Relaxed structures from a DFT study of NHN adsorbed on Rh(211)

They can include metastable forms and reference structures, such as a clean host or a free molecule. Learned potentials proposed many of the starting structures, and made any amorphous part.

A slab (HN2Rh72), relaxed in rev-vdW-DF2 with the first 36 atoms held:
75
Lattice="10.4379 0 0 -2.0876 10.227 0 0 0 25" pbc="T T F"
Rh 9.394 0.852 6
Rh 7.307 2.557 6
Rh 5.219 4.261 6
Rh 3.131 5.966 6
Rh 1.044 7.67 6
Rh -1.044 9.375 6
Rh 3.479 0 6.778
Rh 1.392 1.704 6.778
Rh -0.696 3.409 6.778
Rh 7.654 5.114 6.778
Rh 5.567 6.818 6.778
Rh 3.479 8.523 6.778
Rh 5.915 0.852 7.556
Rh 3.827 2.557 7.556
Rh 1.74 4.261 7.556
Rh -0.348 5.966 7.556
Rh 8.002 7.67 7.556
Rh 5.915 9.375 7.556
Rh 0 0 8.334
Rh 8.35 1.704 8.334
Rh 6.263 3.409 8.334
Rh 4.175 5.114 8.334
Rh 2.088 6.818 8.334
Rh 0 8.523 8.334
Rh 2.436 0.852 9.112
Rh 0.348 2.557 9.112
Rh 8.698 4.261 9.112
Rh 6.611 5.966 9.112
Rh 4.523 7.67 9.112
Rh 2.436 9.375 9.112
Rh 6.959 0 9.89
Rh 4.871 1.704 9.89
Rh 2.783 3.409 9.89
Rh 0.696 5.114 9.89
Rh -1.392 6.818 9.89
Rh 6.959 8.523 9.89
Rh 9.379 0.835 10.653
Rh 7.295 2.544 10.65
Rh 5.202 4.25 10.664
Rh 3.119 5.944 10.652
Rh 1.041 7.647 10.672
Rh -1.055 9.359 10.651
Rh 1.371 1.68 11.4
Rh 9.725 3.384 11.398
Rh 7.634 5.087 11.4
Rh 5.537 6.783 11.405
Rh 3.454 8.489 11.404
Rh 1.37 10.203 11.397
Rh 5.914 0.857 12.174
Rh 3.816 2.547 12.177
Rh 1.734 4.253 12.162
Rh -0.359 5.962 12.175
Rh 7.997 7.671 12.172
Rh 5.916 9.382 12.172
Rh 8.346 1.719 13.03
Rh 6.238 3.414 13.019
Rh 0.001 8.506 13.023
Rh -2.082 10.226 13.029
Rh 2.11 6.854 13.131
Rh 4.198 5.158 13.172
Rh 2.416 0.821 13.691
Rh 0.325 2.52 13.7
Rh 8.69 4.246 13.695
Rh 6.642 5.968 13.707
Rh 4.574 7.738 13.703
Rh 2.428 9.408 13.705
Rh 6.936 0.003 14.416
Rh 4.832 1.661 14.414
Rh 2.75 3.372 14.446
Rh 0.615 5.05 14.43
Rh 9.008 6.78 14.416
Rh 6.957 8.505 14.417
N 3.379 5.16 15.02
N 2.33 6.024 15.023
H 2.344 6.658 15.837

A slab (HN2Rh72), relaxed in rev-vdW-DF2 with the first 36 atoms held:
75
Lattice="10.4379 0 0 -2.0876 10.227 0 0 0 25" pbc="T T F"
Rh 9.394 0.852 6
Rh 7.307 2.557 6
Rh 5.219 4.261 6
Rh 3.131 5.966 6
Rh 1.044 7.67 6
Rh -1.044 9.375 6
Rh 3.479 0 6.778
Rh 1.392 1.704 6.778
Rh -0.696 3.409 6.778
Rh 7.654 5.114 6.778
Rh 5.567 6.818 6.778
Rh 3.479 8.523 6.778
Rh 5.915 0.852 7.556
Rh 3.827 2.557 7.556
Rh 1.74 4.261 7.556
Rh -0.348 5.966 7.556
Rh 8.002 7.67 7.556
Rh 5.915 9.375 7.556
Rh 0 0 8.334
Rh 8.35 1.704 8.334
Rh 6.263 3.409 8.334
Rh 4.175 5.114 8.334
Rh 2.088 6.818 8.334
Rh 0 8.523 8.334
Rh 2.436 0.852 9.112
Rh 0.348 2.557 9.112
Rh 8.698 4.261 9.112
Rh 6.611 5.966 9.112
Rh 4.523 7.67 9.112
Rh 2.436 9.375 9.112
Rh 6.959 0 9.89
Rh 4.871 1.704 9.89
Rh 2.783 3.409 9.89
Rh 0.696 5.114 9.89
Rh -1.392 6.818 9.89
Rh 6.959 8.523 9.89
Rh 7.299 2.548 10.649
Rh 3.122 5.947 10.65
Rh 1.035 7.66 10.637
Rh 9.378 0.842 10.652
Rh 5.212 4.244 10.652
Rh -1.06 9.361 10.65
Rh 1.367 1.682 11.398
Rh 9.722 3.388 11.399
Rh 7.638 5.089 11.399
Rh 5.55 6.789 11.398
Rh 3.461 8.498 11.402
Rh 1.371 10.204 11.402
Rh 5.889 0.82 12.201
Rh 3.83 2.557 12.178
Rh 1.734 4.259 12.173
Rh -0.362 5.949 12.164
Rh 8.001 7.665 12.173
Rh 5.915 9.377 12.178
Rh 8.351 1.706 13.037
Rh 6.264 3.41 13.037
Rh 4.167 5.111 13.021
Rh 8.349 10.219 13.021
Rh 2.12 6.789 13.06
Rh -0.034 8.549 13.06
Rh 2.412 0.902 13.707
Rh 0.334 2.561 13.697
Rh 8.677 4.235 13.699
Rh 6.618 5.954 13.697
Rh 4.577 7.657 13.707
Rh 2.448 9.39 13.836
Rh 4.832 1.692 14.418
Rh 2.743 3.388 14.418
Rh 6.946 8.479 14.418
Rh 4.867 10.186 14.418
Rh 0.684 5.08 14.486
Rh 9.015 6.799 14.486
N 1.197 7.857 14.464
N 0.501 7.005 15.299
H 0.676 7.218 16.293

A slab (HN2Rh72), relaxed in rev-vdW-DF2 with the first 36 atoms held:
75
Lattice="10.4379 0 0 -2.0876 10.227 0 0 0 25" pbc="T T F"
Rh 9.394 0.852 6
Rh 7.307 2.557 6
Rh 5.219 4.261 6
Rh 3.131 5.966 6
Rh 1.044 7.67 6
Rh -1.044 9.375 6
Rh 3.479 0 6.778
Rh 1.392 1.704 6.778
Rh -0.696 3.409 6.778
Rh 7.654 5.114 6.778
Rh 5.567 6.818 6.778
Rh 3.479 8.523 6.778
Rh 5.915 0.852 7.556
Rh 3.827 2.557 7.556
Rh 1.74 4.261 7.556
Rh -0.348 5.966 7.556
Rh 8.002 7.67 7.556
Rh 5.915 9.375 7.556
Rh 0 0 8.334
Rh 8.35 1.704 8.334
Rh 6.263 3.409 8.334
Rh 4.175 5.114 8.334
Rh 2.088 6.818 8.334
Rh 0 8.523 8.334
Rh 2.436 0.852 9.112
Rh 0.348 2.557 9.112
Rh 8.698 4.261 9.112
Rh 6.611 5.966 9.112
Rh 4.523 7.67 9.112
Rh 2.436 9.375 9.112
Rh 6.959 0 9.89
Rh 4.871 1.704 9.89
Rh 2.783 3.409 9.89
Rh 0.696 5.114 9.89
Rh -1.392 6.818 9.89
Rh 6.959 8.523 9.89
Rh 9.379 0.837 10.659
Rh 7.294 2.541 10.656
Rh 5.209 4.249 10.658
Rh 3.119 5.952 10.655
Rh 1.033 7.655 10.659
Rh -1.055 9.362 10.657
Rh 1.37 1.683 11.396
Rh 9.72 3.39 11.398
Rh 7.636 5.093 11.403
Rh 5.551 6.796 11.403
Rh 3.465 8.499 11.398
Rh 1.375 10.205 11.395
Rh 5.917 0.845 12.18
Rh 3.826 2.557 12.177
Rh 1.73 4.264 12.177
Rh -0.359 5.972 12.188
Rh 8.013 7.665 12.18
Rh 5.928 9.36 12.2
Rh 8.35 1.699 13.039
Rh 6.262 3.409 13.04
Rh 4.172 5.113 13.039
Rh 2.082 6.818 13.041
Rh -0.006 8.518 13.033
Rh 8.348 10.22 13.033
Rh 2.43 0.848 13.694
Rh 0.339 2.545 13.694
Rh 8.692 4.24 13.697
Rh 6.598 5.95 13.7
Rh 4.501 7.662 13.694
Rh 2.42 9.368 13.694
Rh 4.833 1.662 14.414
Rh 2.743 3.367 14.413
Rh 0.671 5.064 14.412
Rh 4.821 10.191 14.414
Rh 9.022 6.793 14.527
Rh 6.902 8.518 14.482
N 8.63 7.42 16.282
N 7.67 8.218 16.296
H 7.426 8.655 17.202

A slab (HN2Rh72), relaxed in rev-vdW-DF2 with the first 36 atoms held:
75
Lattice="10.4379 0 0 -2.0876 10.227 0 0 0 25" pbc="T T F"
Rh 9.394 0.852 6
Rh 7.307 2.557 6
Rh 5.219 4.261 6
Rh 3.131 5.966 6
Rh 1.044 7.67 6
Rh -1.044 9.375 6
Rh 3.479 0 6.778
Rh 1.392 1.704 6.778
Rh -0.696 3.409 6.778
Rh 7.654 5.114 6.778
Rh 5.567 6.818 6.778
Rh 3.479 8.523 6.778
Rh 5.915 0.852 7.556
Rh 3.827 2.557 7.556
Rh 1.74 4.261 7.556
Rh -0.348 5.966 7.556
Rh 8.002 7.67 7.556
Rh 5.915 9.375 7.556
Rh 0 0 8.334
Rh 8.35 1.704 8.334
Rh 6.263 3.409 8.334
Rh 4.175 5.114 8.334
Rh 2.088 6.818 8.334
Rh 0 8.523 8.334
Rh 2.436 0.852 9.112
Rh 0.348 2.557 9.112
Rh 8.698 4.261 9.112
Rh 6.611 5.966 9.112
Rh 4.523 7.67 9.112
Rh 2.436 9.375 9.112
Rh 6.959 0 9.89
Rh 4.871 1.704 9.89
Rh 2.783 3.409 9.89
Rh 0.696 5.114 9.89
Rh -1.392 6.818 9.89
Rh 6.959 8.523 9.89
Rh 9.382 0.837 10.656
Rh 7.295 2.542 10.657
Rh 5.206 4.246 10.655
Rh 3.121 5.95 10.656
Rh 1.034 7.658 10.654
Rh -1.057 9.362 10.656
Rh 1.369 1.686 11.399
Rh 9.725 3.386 11.398
Rh 7.635 5.092 11.398
Rh 5.553 6.792 11.399
Rh 3.464 8.498 11.398
Rh 1.371 10.207 11.398
Rh 5.913 0.85 12.178
Rh 3.818 2.56 12.181
Rh 1.73 4.271 12.196
Rh -0.347 5.966 12.171
Rh 8.013 7.664 12.192
Rh 5.919 9.367 12.181
Rh 8.349 1.701 13.043
Rh 6.26 3.407 13.043
Rh 4.168 5.11 13.037
Rh 2.09 6.818 13.025
Rh 0 8.525 13.026
Rh 8.348 10.219 13.038
Rh 2.427 0.845 13.696
Rh 0.338 2.544 13.695
Rh 8.669 4.226 13.685
Rh 6.599 5.954 13.695
Rh 4.519 7.66 13.696
Rh 2.433 9.372 13.696
Rh 4.832 1.665 14.414
Rh 2.744 3.37 14.421
Rh 6.93 8.473 14.42
Rh 4.84 10.181 14.414
Rh 0.665 5.092 14.495
Rh 9.028 6.784 14.494
N -0.149 6.214 15.88
N 0.11 6.417 17.06
H -0.53 7.107 17.504

A slab (HN2Rh72), relaxed in rev-vdW-DF2 with the first 36 atoms held:
75
Lattice="10.4379 0 0 -2.0876 10.227 0 0 0 25" pbc="T T F"
Rh 9.394 0.852 6
Rh 7.307 2.557 6
Rh 5.219 4.261 6
Rh 3.131 5.966 6
Rh 1.044 7.67 6
Rh -1.044 9.375 6
Rh 3.479 0 6.778
Rh 1.392 1.704 6.778
Rh -0.696 3.409 6.778
Rh 7.654 5.114 6.778
Rh 5.567 6.818 6.778
Rh 3.479 8.523 6.778
Rh 5.915 0.852 7.556
Rh 3.827 2.557 7.556
Rh 1.74 4.261 7.556
Rh -0.348 5.966 7.556
Rh 8.002 7.67 7.556
Rh 5.915 9.375 7.556
Rh 0 0 8.334
Rh 8.35 1.704 8.334
Rh 6.263 3.409 8.334
Rh 4.175 5.114 8.334
Rh 2.088 6.818 8.334
Rh 0 8.523 8.334
Rh 2.436 0.852 9.112
Rh 0.348 2.557 9.112
Rh 8.698 4.261 9.112
Rh 6.611 5.966 9.112
Rh 4.523 7.67 9.112
Rh 2.436 9.375 9.112
Rh 6.959 0 9.89
Rh 4.871 1.704 9.89
Rh 2.783 3.409 9.89
Rh 0.696 5.114 9.89
Rh -1.392 6.818 9.89
Rh 6.959 8.523 9.89
Rh 9.383 0.838 10.65
Rh 7.291 2.546 10.651
Rh 5.193 4.25 10.686
Rh 3.119 5.95 10.661
Rh 1.038 7.642 10.686
Rh -1.051 9.358 10.651
Rh 1.372 1.679 11.396
Rh 9.721 3.384 11.396
Rh 7.63 5.086 11.391
Rh 5.548 6.794 11.388
Rh 3.459 8.499 11.388
Rh 1.37 10.198 11.392
Rh 5.915 0.853 12.171
Rh 3.808 2.55 12.183
Rh 1.727 4.245 12.175
Rh -0.35 5.946 12.183
Rh 8.003 7.671 12.171
Rh 5.923 9.384 12.162
Rh 8.346 1.713 13.033
Rh 6.232 3.412 13.034
Rh 0.009 8.493 13.034
Rh -2.079 10.224 13.033
Rh 4.191 5.134 13.157
Rh 2.105 6.837 13.157
Rh 2.41 0.808 13.683
Rh 0.305 2.504 13.679
Rh 8.66 4.228 13.683
Rh 6.634 5.966 13.697
Rh 4.601 7.765 13.676
Rh 2.432 9.398 13.697
Rh 6.941 0.01 14.414
Rh 4.835 1.654 14.412
Rh 9.004 6.772 14.412
Rh 6.972 8.507 14.414
Rh 2.795 3.279 14.486
Rh 0.566 5.098 14.486
N 3.088 5.913 14.766
N 2.31 4.96 15.341
H 3.562 6.493 15.485
